Relaxed point defects in SiC (R3m)

Each is one defect in a periodic cell, named by the atoms that it adds and removes. Nearby atoms may have rearranged, and its site needn't be the most stable one. Unless it was free, the lattice is the bulk crystal's, which may come from another functional.

Ga in place of one Si atom (C72GaSi71, charge -1), relaxed in r2SCAN:
144
Lattice="-4.6186 -7.9996 0 4.6186 -7.9996 0 1.5395 0.8888 20.1373" pbc="T T T"
C 1.533 -13.337 1.867
C -0.007 -10.667 1.865
C 3.073 -10.667 1.864
C -1.55 -7.998 1.867
C 1.533 -7.999 1.865
C 4.615 -7.998 1.867
C -0.007 -5.333 1.86
C 3.073 -5.334 1.859
C 1.533 -2.667 1.86
Si -0.011 -12.445 2.491
Si -1.551 -9.778 2.491
Si 1.529 -9.778 2.491
Si -3.09 -7.111 2.499
Si -0.012 -7.111 2.491
Si 3.069 -7.111 2.491
Si -1.551 -4.445 2.491
Si 1.529 -4.445 2.488
Si -0.011 -1.778 2.491
C -0.019 -12.445 4.385
C -1.558 -9.779 4.385
C 1.521 -9.778 4.386
C -3.097 -7.112 4.39
C -0.018 -7.112 4.386
C 3.061 -7.112 4.386
C -1.557 -4.446 4.385
C 1.522 -4.445 4.383
C -0.018 -1.779 4.386
Si 1.525 -13.333 5.012
Si -0.014 -10.668 5.011
Si 3.065 -10.667 5.012
Si -1.553 -8.002 5.012
Si 1.526 -8 5.012
Si 4.605 -8.001 5.014
Si -0.013 -5.333 5.01
Si 3.065 -5.334 5.011
Si 1.526 -2.668 5.012
C 1.528 -13.333 6.895
C -0.011 -10.667 6.896
C 3.068 -10.667 6.897
C -1.55 -8.002 6.895
C 1.529 -8.001 6.898
C 4.607 -8.001 6.898
C -0.01 -5.334 6.894
C 3.068 -5.334 6.896
C 1.529 -2.668 6.896
Si -0.008 -14.222 7.53
Si -1.547 -11.556 7.53
Si 1.532 -11.556 7.53
Si -3.086 -8.89 7.529
Si -0.007 -8.89 7.53
Si 3.072 -8.889 7.532
Si -1.546 -6.223 7.523
Si 1.533 -6.222 7.53
Si -0.006 -3.556 7.53
C -0.004 -14.222 9.411
C -1.543 -11.556 9.413
C 1.535 -11.555 9.411
C -3.082 -8.89 9.411
C -0.004 -8.89 9.411
C 3.075 -8.889 9.414
C -1.543 -6.223 9.396
C 1.536 -6.222 9.411
C -0.003 -3.556 9.411
Si 0.001 -12.444 10.048
Si -1.539 -9.777 10.048
Si -3.075 -7.109 10.04
Si -0.004 -7.109 10.04
Si -1.539 -4.45 10.04
Si 1.539 -4.445 10.048
Si 1.54 -9.778 10.052
Si 3.079 -7.111 10.051
Si 0 -1.778 10.051
C 0.002 -12.444 11.929
C -1.537 -9.778 11.93
C 1.543 -9.777 11.93
C -3.072 -7.108 11.91
C -0.003 -7.107 11.91
C 3.082 -7.112 11.929
C -1.537 -4.451 11.91
C 1.542 -4.445 11.93
C 0.002 -1.777 11.929
Si 1.55 -13.335 12.557
Si 0.01 -10.664 12.564
Si 3.087 -10.679 12.567
Si -1.533 -7.995 12.558
Si 1.535 -7.992 12.567
Si 4.635 -7.994 12.568
Si 0.003 -5.335 12.559
Si 3.086 -5.337 12.564
Si 1.543 -2.665 12.564
C 1.547 -13.331 14.443
C 3.093 -10.759 14.408
C 0.013 -10.665 14.447
C -1.53 -8.003 14.443
C 4.706 -7.957 14.408
C 1.467 -7.95 14.409
C 0.013 -5.331 14.444
C 3.089 -5.335 14.447
C 1.547 -2.665 14.446
Si 1.569 -11.561 15.063
Si 0.015 -8.872 15.063
Ga 3.088 -8.888 15.076
Si -1.525 -6.222 15.066
Si 1.541 -6.233 15.063
Si 4.644 -6.232 15.062
Si -0.002 -3.558 15.063
Si 3.093 -3.555 15.071
Si 1.548 -0.873 15.062
C 1.56 -11.554 16.967
C 0.02 -8.885 16.968
C -1.522 -6.221 16.968
C 1.556 -6.224 16.968
C 4.637 -6.225 16.967
C 0.014 -3.554 16.968
C 3.097 -3.555 16.969
C 1.554 -0.886 16.968
C 3.096 -8.888 17.079
Si 1.551 -13.332 17.586
Si 0.016 -10.664 17.583
Si 3.092 -10.655 17.604
Si -1.527 -8.001 17.586
Si 1.561 -8.004 17.604
Si 4.622 -8.005 17.603
Si 0.014 -5.332 17.587
Si 3.092 -5.337 17.583
Si 1.548 -2.664 17.583
C 1.548 -13.334 19.484
C 0.007 -10.665 19.481
C 3.085 -10.677 19.501
C -1.533 -7.998 19.484
C 1.536 -7.994 19.501
C 4.634 -7.994 19.5
C 0.005 -5.334 19.485
C 3.086 -5.334 19.481
C 1.545 -2.666 19.481
Si 0.002 -12.444 20.103
Si -1.538 -9.777 20.103
Si 1.542 -9.777 20.109
Si -3.076 -7.11 20.113
Si 0 -7.11 20.113
Si 3.081 -7.112 20.109
Si -1.538 -4.446 20.113
Si 1.541 -4.444 20.103
Si 0 -1.777 20.109

Ga in place of one Si atom (C72GaSi71, charge +1), loosely relaxed in r2SCAN:
144
Lattice="-4.6186 -7.9996 0 4.6186 -7.9996 0 1.5395 0.8888 20.1373" pbc="T T T"
C 1.532 -13.336 1.865
C -0.008 -10.667 1.865
C 3.072 -10.668 1.865
C -1.55 -7.998 1.866
C 1.532 -7.999 1.865
C 4.614 -7.999 1.865
C -0.008 -5.334 1.86
C 3.071 -5.333 1.86
C 1.532 -2.667 1.86
Si -0.011 -12.445 2.496
Si -1.551 -9.778 2.496
Si 1.529 -9.778 2.497
Si -3.089 -7.111 2.503
Si -0.011 -7.111 2.497
Si 3.069 -7.111 2.496
Si -1.55 -4.446 2.498
Si 1.529 -4.445 2.495
Si -0.01 -1.778 2.497
C -0.023 -12.448 4.386
C -1.562 -9.782 4.386
C 1.517 -9.782 4.387
C -3.101 -7.115 4.389
C -0.023 -7.115 4.386
C 3.057 -7.115 4.386
C -1.562 -4.449 4.387
C 1.517 -4.449 4.385
C -0.022 -1.782 4.387
Si 1.519 -13.336 5.012
Si -0.02 -10.67 5.011
Si 3.06 -10.67 5.012
Si -1.559 -8.004 5.011
Si 1.521 -8.003 5.011
Si 4.6 -8.003 5.012
Si -0.019 -5.337 5.01
Si 3.06 -5.337 5.011
Si 1.521 -2.67 5.011
C 1.521 -13.338 6.896
C -0.018 -10.673 6.898
C 3.061 -10.672 6.898
C -1.557 -8.008 6.895
C 1.523 -8.006 6.898
C 4.601 -8.006 6.898
C -0.017 -5.339 6.895
C 3.061 -5.339 6.898
C 1.522 -2.673 6.898
Si -0.015 -14.226 7.522
Si -1.554 -11.561 7.524
Si 1.525 -11.56 7.524
Si -3.093 -8.895 7.521
Si -0.014 -8.895 7.523
Si 3.065 -8.894 7.525
Si -1.554 -6.229 7.514
Si 1.525 -6.228 7.522
Si -0.014 -3.562 7.521
C -0.01 -14.225 9.41
C -1.55 -11.561 9.413
C 1.53 -11.56 9.411
C -3.087 -8.895 9.409
C -0.009 -8.895 9.41
C 3.07 -8.893 9.413
C -1.548 -6.228 9.394
C 1.53 -6.227 9.409
C -0.009 -3.562 9.409
Si -0.006 -12.447 10.036
Si -1.546 -9.781 10.036
Si 1.534 -9.782 10.039
Si -3.083 -7.114 10.02
Si -0.012 -7.113 10.027
Si 3.072 -7.115 10.036
Si -1.547 -4.454 10.025
Si 1.531 -4.449 10.037
Si -0.006 -1.783 10.033
C -0.002 -12.444 11.926
C -1.539 -9.781 11.926
C 1.541 -9.779 11.926
C -3.068 -7.108 11.904
C -0.006 -7.11 11.905
C 3.078 -7.112 11.924
C -1.539 -4.456 11.904
C 1.539 -4.448 11.927
C 0.003 -1.782 11.922
Si 1.538 -13.333 12.541
Si 3.078 -10.679 12.544
Si -1.538 -8 12.546
Si 4.624 -7.998 12.537
Si -0.003 -5.337 12.549
Si 0.005 -10.666 12.552
Si 1.529 -7.996 12.55
Si 3.081 -5.337 12.552
Si 1.54 -2.668 12.553
C 1.558 -13.33 14.432
C 3.11 -10.765 14.394
C 0.012 -10.661 14.441
C -1.523 -7.996 14.435
C 1.476 -7.942 14.4
C 4.735 -7.946 14.386
C 0.009 -5.333 14.437
C 3.086 -5.332 14.44
C 1.551 -2.667 14.44
Si 1.545 -11.545 15.083
Si 0.012 -8.88 15.076
Ga 3.056 -8.893 15.098
Si -1.528 -6.222 15.079
Si 1.532 -6.226 15.072
Si 4.614 -6.217 15.084
Si 0.005 -3.568 15.075
Si 3.088 -3.555 15.077
Si 1.553 -0.892 15.079
C 1.561 -11.547 16.967
C 0.023 -8.882 16.966
C -1.522 -6.219 16.966
C 1.557 -6.219 16.966
C 4.636 -6.219 16.966
C 0.019 -3.553 16.967
C 3.101 -3.551 16.965
C 1.558 -0.885 16.965
C 3.096 -8.884 17.063
Si 1.562 -13.328 17.601
Si 0.021 -10.658 17.601
Si 3.108 -10.657 17.619
Si -1.519 -7.995 17.6
Si 1.565 -7.992 17.62
Si 4.639 -7.999 17.617
Si 0.018 -5.329 17.6
Si 3.095 -5.329 17.599
Si 1.558 -2.663 17.597
C 1.547 -13.331 19.483
C 0.008 -10.663 19.483
C 3.088 -10.673 19.498
C -1.532 -7.996 19.483
C 1.539 -7.992 19.5
C 4.633 -7.994 19.494
C 0.006 -5.332 19.483
C 3.086 -5.331 19.481
C 1.547 -2.664 19.48
Si 0.005 -12.441 20.114
Si -1.534 -9.775 20.114
Si 1.545 -9.774 20.12
Si -3.07 -7.107 20.123
Si 0.004 -7.107 20.123
Si 3.085 -7.107 20.12
Si -1.533 -4.444 20.123
Si 1.544 -4.442 20.114
Si 0.008 -1.775 20.121

Ga in place of one Si atom (C72GaSi71, atomic moments summing to 0.6 μB), relaxed in r2SCAN:
144
Lattice="-4.6186 -7.9996 0 4.6186 -7.9996 0 1.5395 0.8888 20.1373" pbc="T T T"
C 1.533 -13.334 1.858
C -0.006 -10.668 1.859
C 3.072 -10.668 1.859
C -1.545 -8.002 1.859
C 1.533 -8.002 1.859
C 4.611 -8.002 1.857
C -0.006 -5.335 1.861
C 3.072 -5.335 1.861
C 1.533 -2.668 1.86
Si -0.011 -12.445 2.489
Si -1.55 -9.78 2.488
Si 1.529 -9.779 2.489
Si -3.091 -7.113 2.482
Si -0.01 -7.113 2.489
Si 3.068 -7.113 2.488
Si -1.55 -4.446 2.488
Si 1.529 -4.446 2.491
Si -0.011 -1.78 2.487
C -0.02 -12.447 4.38
C -1.559 -9.781 4.38
C 1.52 -9.781 4.382
C -3.098 -7.115 4.366
C -0.019 -7.114 4.381
C 3.06 -7.113 4.38
C -1.558 -4.449 4.38
C 1.52 -4.448 4.384
C -0.018 -1.782 4.379
Si 1.524 -13.342 4.995
Si -0.015 -10.669 5.008
Si 3.064 -10.671 5.003
Si -1.559 -8.001 4.998
Si 1.524 -8.003 5.006
Si 4.606 -8.002 4.994
Si -0.016 -5.337 5.008
Si 3.064 -5.336 5.007
Si 1.525 -2.669 5.007
C 1.528 -13.346 6.874
C -0.012 -10.669 6.894
C 3.07 -10.674 6.89
C -1.558 -7.999 6.875
C 1.526 -8.002 6.893
C 4.616 -7.999 6.877
C -0.014 -5.338 6.896
C 3.066 -5.335 6.896
C 1.528 -2.67 6.895
Si -0.009 -14.224 7.514
Si -1.545 -11.556 7.525
Si 1.529 -11.571 7.514
Si -3.086 -8.89 7.52
Si -0.022 -8.885 7.523
Si 3.073 -8.89 7.506
Si -1.552 -6.228 7.523
Si 1.53 -6.226 7.525
Si -0.008 -3.559 7.526
C 0.004 -14.222 9.406
C 1.556 -11.654 9.365
C -1.541 -11.552 9.414
C -3.078 -8.888 9.409
C -0.078 -8.835 9.373
C 3.19 -8.834 9.36
C -1.541 -6.223 9.412
C 1.533 -6.222 9.414
C -0.001 -3.559 9.412
Si -1.538 -9.768 10.044
Si -3.074 -7.113 10.048
Si -0.015 -7.117 10.042
Si -1.542 -4.456 10.044
Si 1.54 -4.445 10.049
Si -0.005 -12.436 10.053
Ga 1.503 -9.783 10.071
Si 3.064 -7.103 10.059
Si 0.01 -1.786 10.051
C 0.005 -12.438 11.936
C -1.531 -9.776 11.934
C -3.075 -7.109 11.933
C 0.005 -7.11 11.934
C 3.081 -7.108 11.939
C -1.535 -4.441 11.935
C 1.545 -4.442 11.935
C 0.004 -1.779 11.936
C 1.552 -9.772 12.04
Si 1.55 -13.329 12.563
Si 0.014 -10.656 12.582
Si 3.083 -10.664 12.582
Si -1.529 -7.998 12.563
Si 1.542 -8.002 12.586
Si 4.627 -8 12.563
Si 0.007 -5.332 12.564
Si 3.086 -5.328 12.569
Si 1.55 -2.664 12.566
C 1.551 -13.331 14.45
C 4.629 -7.999 14.449
C 0.005 -10.668 14.467
C 3.101 -10.671 14.468
C -1.528 -7.998 14.45
C 1.551 -7.987 14.469
C 0.012 -5.331 14.452
C 3.09 -5.331 14.455
C 1.552 -2.666 14.453
Si 1.556 -11.553 15.086
Si 0.016 -8.886 15.088
Si 3.093 -8.888 15.085
Si -1.525 -6.22 15.082
Si 1.553 -6.217 15.092
Si 4.634 -6.221 15.082
Si 0.017 -3.555 15.091
Si 3.093 -3.554 15.091
Si 1.554 -0.887 15.082
C 1.558 -11.554 16.978
C 0.019 -8.887 16.978
C 3.098 -8.887 16.976
C -1.52 -6.221 16.975
C 1.559 -6.218 16.982
C 4.637 -6.22 16.975
C 0.022 -3.556 16.981
C 3.096 -3.555 16.982
C 1.558 -0.888 16.975
Si 1.553 -13.332 17.599
Si 0.014 -10.665 17.601
Si 3.094 -10.666 17.599
Si -1.526 -7.999 17.599
Si 1.554 -7.998 17.6
Si 4.632 -7.999 17.598
Si 0.014 -5.332 17.603
Si 3.093 -5.332 17.604
Si 1.554 -2.666 17.603
C 1.547 -13.333 19.485
C 0.007 -10.667 19.488
C 3.087 -10.667 19.485
C -1.532 -7.999 19.485
C 1.547 -7.999 19.486
C 4.626 -8 19.484
C 0.007 -5.334 19.487
C 3.087 -5.333 19.489
C 1.548 -2.666 19.488
Si 0.003 -12.445 20.112
Si -1.537 -9.777 20.112
Si 1.543 -9.778 20.11
Si -3.077 -7.112 20.109
Si 0.003 -7.112 20.111
Si 3.082 -7.112 20.11
Si -1.537 -4.444 20.11
Si 1.541 -4.445 20.112
Si 0.002 -1.778 20.11
